Relaxed structures from a DFT study of the gas-phase abstraction Ru(CH2CHCHCH2)(PhEt) + H → Ru(cyclo[C(CHCH3)CHCHCHCHCH])(CH2CHCHCH2) + H2; PhEt: ethylbenzene

They can include metastable forms and fragments. Learned potentials proposed many of the starting structures.

The reactants' complex (12 C, 17 H and 1 Ru atoms, doublet), relaxed in ωB97X-D3(BJ):
30
pbc="F F F"
Ru 0.041 0.491 -0.773
C 1.219 1.644 -2.125
H 1.392 2.702 -1.898
H 2.123 1.103 -2.418
C -0.037 1.308 -2.726
H -0.787 2.065 -2.975
C -0.389 -0.075 -2.772
H -1.405 -0.366 -3.056
C 0.546 -1.005 -2.213
H 1.602 -0.941 -2.486
H 0.192 -2.029 -2.054
C 1.123 -2.307 2.031
H 0.671 -2.792 1.152
H 1.987 -1.729 1.673
H 1.481 -3.094 2.714
C 0.116 -1.39 2.738
H -0.735 -1.989 3.107
H 0.588 -0.928 3.62
C -0.404 -0.304 1.833
C -1.269 -0.652 0.727
H -1.568 -1.695 0.601
C -1.989 0.359 0.019
H -2.842 0.094 -0.608
C -1.539 1.701 0.116
H -2.032 2.506 -0.434
C -0.384 1.958 0.916
H 0.021 2.97 0.951
C 0.013 1.007 1.931
H 0.735 1.302 2.697
H 1.53 0.085 -0.288
